Relaxed crystal structures

Y3CuSiSe7 (P63), relaxed in r2SCAN:
{"group": "P6_3", "cell": {"a": 10.31, "c": 6.035}, "sites": [["Y", "6c", 0.1345, 0.3565, 0], ["Cu", "2a", 0, 0, 0.447], ["Si", "2b", "1/3", "2/3", 0.5905], ["Se", "2b", "1/3", "2/3", 0.2169], ["Se", "6c", 0.1001, 0.26, 0.464], ["Se", "6c", 0.1013, 0.5784, 0.743]]}

Y3CuSiS7 (P63), relaxed in r2SCAN:
{"group": "P6_3", "cell": {"a": 9.886, "c": 5.705}, "sites": [["Y", "6c", 0.1291, 0.3574, 0], ["Cu", "2a", 0, 0, 0.4557], ["Si", "2b", "1/3", "2/3", 0.5892], ["S", "2b", "1/3", "2/3", 0.2209], ["S", "6c", 0.0941, 0.2565, 0.4711], ["S", "6c", 0.1072, 0.5834, 0.7375]]}

HfCoCuSn (F-43m), relaxed in r2SCAN:
{"group": "F-43m", "cell": {"a": 6.27}, "sites": [["Hf", "4a", 0, 0, 0], ["Sn", "4b", 0.5, 0.5, 0.5], ["Co", "4c", 0.25, 0.25, 0.25], ["Cu", "4d", 0.75, 0.75, 0.75]]}

HfIrCuSn (F-43m), relaxed in r2SCAN:
{"group": "F-43m", "cell": {"a": 6.436}, "sites": [["Hf", "4a", 0, 0, 0], ["Sn", "4b", 0.5, 0.5, 0.5], ["Ir", "4c", 0.25, 0.25, 0.25], ["Cu", "4d", 0.75, 0.75, 0.75]]}

LiHfIrSn (F-43m), relaxed in r2SCAN:
{"group": "F-43m", "cell": {"a": 6.424}, "sites": [["Hf", "4a", 0, 0, 0], ["Sn", "4b", 0.5, 0.5, 0.5], ["Ir", "4c", 0.25, 0.25, 0.25], ["Li", "4d", 0.75, 0.75, 0.75]]}

Li3Hf7Ir7Cu3Ga3Sb4 (R3), relaxed in r2SCAN:
{"group": "R3", "cell": {"a": 11.891, "c": 11.017}, "sites": [["Hf", "3a", 0, 0, 0], ["Hf", "9b", 0.1383, 0.4233, 0.0054], ["Hf", "9b", 0.8567, 0.567, 0.0054], ["Ir", "3a", 0, 0, 0.2536], ["Ir", "9b", 0.142, 0.4314, 0.254], ["Ir", "9b", 0.8663, 0.5778, 0.2551], ["Sb", "3a", 0, 0, 0.503], ["Sb", "9b", 0.144, 0.4333, 0.5055], ["Ga", "9b", 0.8443, 0.5802, 0.5056], ["Cu", "9b", 0.196, 0.4425, 0.7748], ["Li", "9b", 0.8643, 0.5722, 0.7488]]}

Li3Ti7Ir7Cu3Ga3Sb4 (R3), relaxed in r2SCAN:
{"group": "R3", "cell": {"a": 11.556, "c": 10.711}, "sites": [["Ti", "3a", 0, 0, 0], ["Ti", "9b", 0.1401, 0.4238, 0.0031], ["Ti", "9b", 0.8584, 0.569, 0.0017], ["Ir", "3a", 0, 0, 0.2505], ["Ir", "9b", 0.1402, 0.4291, 0.2503], ["Ir", "9b", 0.8677, 0.5791, 0.2529], ["Sb", "3a", 0, 0, 0.5028], ["Sb", "9b", 0.1454, 0.4362, 0.5018], ["Ga", "9b", 0.848, 0.5771, 0.5019], ["Cu", "9b", 0.1802, 0.4415, 0.7681], ["Li", "9b", 0.863, 0.5729, 0.7459]]}

Ir2CuGa3 (C2), relaxed in r2SCAN:
{"group": "C2", "cell": {"a": 4.72, "b": 8.081, "c": 4.87, "beta": 116.87}, "sites": [["Ir", "2a", 0, 0, 0], ["Ir", "2b", 0, 0.7477, 0.5], ["Cu", "2a", 0, 0.3347, 0], ["Ga", "2a", 0, 0.6681, 0], ["Ga", "2b", 0, 0.0785, 0.5], ["Ga", "2b", 0, 0.4124, 0.5]]}

Sc2Hf3Pt3Cu2Sn5 (C2), relaxed in r2SCAN:
{"group": "C2", "cell": {"a": 14.071, "b": 6.293, "c": 9.955, "beta": 135.07}, "sites": [["Hf", "2a", 0, 0, 0], ["Hf", "4c", 0.4, -0.002, 0.2001], ["Sc", "4c", 0.8001, -0.0032, 0.3986], ["Sn", "2a", 0, 0.4892, 0], ["Sn", "4c", 0.4048, 0.5037, 0.2063], ["Sn", "4c", 0.7971, 0.4964, 0.4043], ["Pt", "2b", 0, 0.7396, 0.5], ["Cu", "4c", 0.9019, 0.2475, 0.703], ["Pt", "4c", 0.3023, 0.2529, 0.9046]]}

Li2Hf6Os5Cu2Sb6 (C2), relaxed in r2SCAN:
{"group": "C2", "cell": {"a": 14.313, "b": 6.314, "c": 9.009, "beta": 109.29}, "sites": [["Cu", "2a", 0, 0, 0], ["Os", "2b", 0, 0.0116, 0.5], ["Os", "4c", 0.8326, 0.4984, 0.1642], ["Os", "4c", 0.1645, 0.5016, 0.3283], ["Cu", "2b", 0, 0.4812, 0.5], ["Li", "4c", 0.83, 0.0035, 0.1723], ["Hf", "4c", 0.0024, 0.2515, 0.2454], ["Hf", "4c", 0.8311, 0.7507, 0.4215], ["Hf", "4c", 0.1619, 0.7512, 0.0845], ["Sb", "4c", 0.0005, 0.7516, 0.2508], ["Sb", "4c", 0.8286, 0.2523, 0.4192], ["Sb", "4c", 0.1651, 0.249, 0.0853]]}

Sc2Hf3Ir3Cu2Sn2Sb3 (Imm2), relaxed in r2SCAN:
{"group": "Imm2", "cell": {"a": 4.429, "b": 22.137, "c": 6.268}, "sites": [["Hf", "2a", 0, 0, 0], ["Sc", "4d", 0, 0.201, -0.0063], ["Hf", "4d", 0, 0.3987, -0.0003], ["Sb", "2a", 0, 0, 0.4997], ["Sn", "4d", 0, 0.2014, 0.4931], ["Sb", "4d", 0, 0.3984, 0.5013], ["Ir", "2b", 0, 0.5, 0.7525], ["Cu", "4d", 0, 0.3002, 0.7462], ["Ir", "4d", 0, 0.0994, 0.7473]]}

Sc2Hf3Co3Cu2Sn2Sb3 (Imm2), relaxed in r2SCANh:
{"group": "Imm2", "cell": {"a": 4.29, "b": 21.515, "c": 6.079}, "sites": [["Hf", "2a", 0, 0, 0], ["Sc", "4d", 0, 0.1975, -0.0118], ["Hf", "4d", 0, 0.4023, 0.004], ["Sb", "2a", 0, 0, 0.4982], ["Sn", "4d", 0, 0.1982, 0.4986], ["Sb", "4d", 0, 0.4024, 0.4957], ["Co", "2b", 0, 0.5, 0.7523], ["Cu", "4d", 0, 0.3011, 0.7455], ["Co", "4d", 0, 0.0967, 0.7484]]}

Sc2Zr3Ir3Cu2Sn2Sb3 (Imm2), relaxed in r2SCANh:
{"group": "Imm2", "cell": {"a": 4.438, "b": 22.145, "c": 6.273}, "sites": [["Zr", "2a", 0, 0, 0], ["Sc", "4d", 0, 0.2008, -0.0063], ["Zr", "4d", 0, 0.3986, -0.0008], ["Sb", "2a", 0, 0, 0.4996], ["Sn", "4d", 0, 0.2016, 0.4928], ["Sb", "4d", 0, 0.3984, 0.5003], ["Ir", "2b", 0, 0.5, 0.7526], ["Cu", "4d", 0, 0.2997, 0.7445], ["Ir", "4d", 0, 0.0998, 0.7477]]}

Sc2Zr3Ir3Cu2Sn2Sb3 (R3m), relaxed in r2SCANh:
{"group": "R3m", "cell": {"a": 4.436, "c": 54.193}, "sites": [["Zr", "3a", 0, 0, 0], ["Sc", "3a", 0, 0, 0.199], ["Sc", "3a", 0, 0, 0.3994], ["Zr", "3a", 0, 0, 0.599], ["Zr", "3a", 0, 0, 0.7995], ["Cu", "3a", 0, 0, 0.0499], ["Ir", "3a", 0, 0, 0.249], ["Ir", "3a", 0, 0, 0.4493], ["Ir", "3a", 0, 0, 0.6496], ["Cu", "3a", 0, 0, 0.8494], ["Sb", "3a", 0, 0, 0.0989], ["Sb", "3a", 0, 0, 0.2994], ["Sn", "3a", 0, 0, 0.5001], ["Sn", "3a", 0, 0, 0.7005], ["Sb", "3a", 0, 0, 0.8983]]}

Sc2Hf3Co3Cu2Sn2Sb3 (R3m), relaxed in r2SCAN:
{"group": "R3m", "cell": {"a": 4.3, "c": 52.863}, "sites": [["Hf", "3a", 0, 0, -0.0012], ["Sc", "3a", 0, 0, 0.2015], ["Sc", "3a", 0, 0, 0.4009], ["Hf", "3a", 0, 0, 0.6001], ["Hf", "3a", 0, 0, 0.7994], ["Cu", "3a", 0, 0, 0.0496], ["Co", "3a", 0, 0, 0.2507], ["Co", "3a", 0, 0, 0.45], ["Co", "3a", 0, 0, 0.6492], ["Cu", "3a", 0, 0, 0.8502], ["Sb", "3a", 0, 0, 0.1006], ["Sb", "3a", 0, 0, 0.2998], ["Sn", "3a", 0, 0, 0.4997], ["Sn", "3a", 0, 0, 0.6991], ["Sb", "3a", 0, 0, 0.9011]]}

Sc2Hf3Co3Cu2Ge2Sb3 (R3m), relaxed in r2SCANh:
{"group": "R3m", "cell": {"a": 4.216, "c": 51.973}, "sites": [["Hf", "3a", 0, 0, -0.0005], ["Sc", "3a", 0, 0, 0.1981], ["Sc", "3a", 0, 0, 0.3983], ["Hf", "3a", 0, 0, 0.5992], ["Hf", "3a", 0, 0, 0.7992], ["Cu", "3a", 0, 0, 0.0483], ["Co", "3a", 0, 0, 0.2493], ["Co", "3a", 0, 0, 0.4497], ["Co", "3a", 0, 0, 0.6498], ["Cu", "3a", 0, 0, 0.8481], ["Sb", "3a", 0, 0, 0.0995], ["Sb", "3a", 0, 0, 0.2993], ["Ge", "3a", 0, 0, 0.4975], ["Ge", "3a", 0, 0, 0.6978], ["Sb", "3a", 0, 0, 0.8992]]}

Sc2Hf3Ir3Cu2Sn2Sb3 (R3m), relaxed in r2SCAN:
{"group": "R3m", "cell": {"a": 4.428, "c": 54.23}, "sites": [["Hf", "3a", 0, 0, 0], ["Sc", "3a", 0, 0, 0.1991], ["Sc", "3a", 0, 0, 0.3994], ["Hf", "3a", 0, 0, 0.5992], ["Hf", "3a", 0, 0, 0.7996], ["Cu", "3a", 0, 0, 0.0495], ["Ir", "3a", 0, 0, 0.2494], ["Ir", "3a", 0, 0, 0.4496], ["Ir", "3a", 0, 0, 0.6496], ["Cu", "3a", 0, 0, 0.8491], ["Sb", "3a", 0, 0, 0.0989], ["Sb", "3a", 0, 0, 0.2995], ["Sn", "3a", 0, 0, 0.5001], ["Sn", "3a", 0, 0, 0.7004], ["Sb", "3a", 0, 0, 0.8984]]}

Sc2Hf3Ir3Cu2Sn2Sb3 (P3m1), relaxed in r2SCAN:
{"group": "P3m1", "cell": {"a": 4.424, "c": 17.926}, "sites": [["Sn", "1a", 0, 0, 0], ["Cu", "1c", "2/3", "1/3", 0.0406], ["Sc", "1b", "1/3", "2/3", 0.0993], ["Sn", "1c", "2/3", "1/3", 0.1913], ["Cu", "1a", 0, 0, 0.2329], ["Sc", "1b", "1/3", "2/3", 0.2891], ["Sb", "1a", 0, 0, 0.3869], ["Ir", "1b", "1/3", "2/3", 0.4404], ["Hf", "1c", "2/3", "1/3", 0.4909], ["Sb", "1b", "1/3", "2/3", 0.5924], ["Ir", "1c", "2/3", "1/3", 0.6432], ["Hf", "1a", 0, 0, 0.6948], ["Sb", "1c", "2/3", "1/3", 0.7966], ["Ir", "1a", 0, 0, 0.8465], ["Hf", "1b", "1/3", "2/3", 0.9013]]}
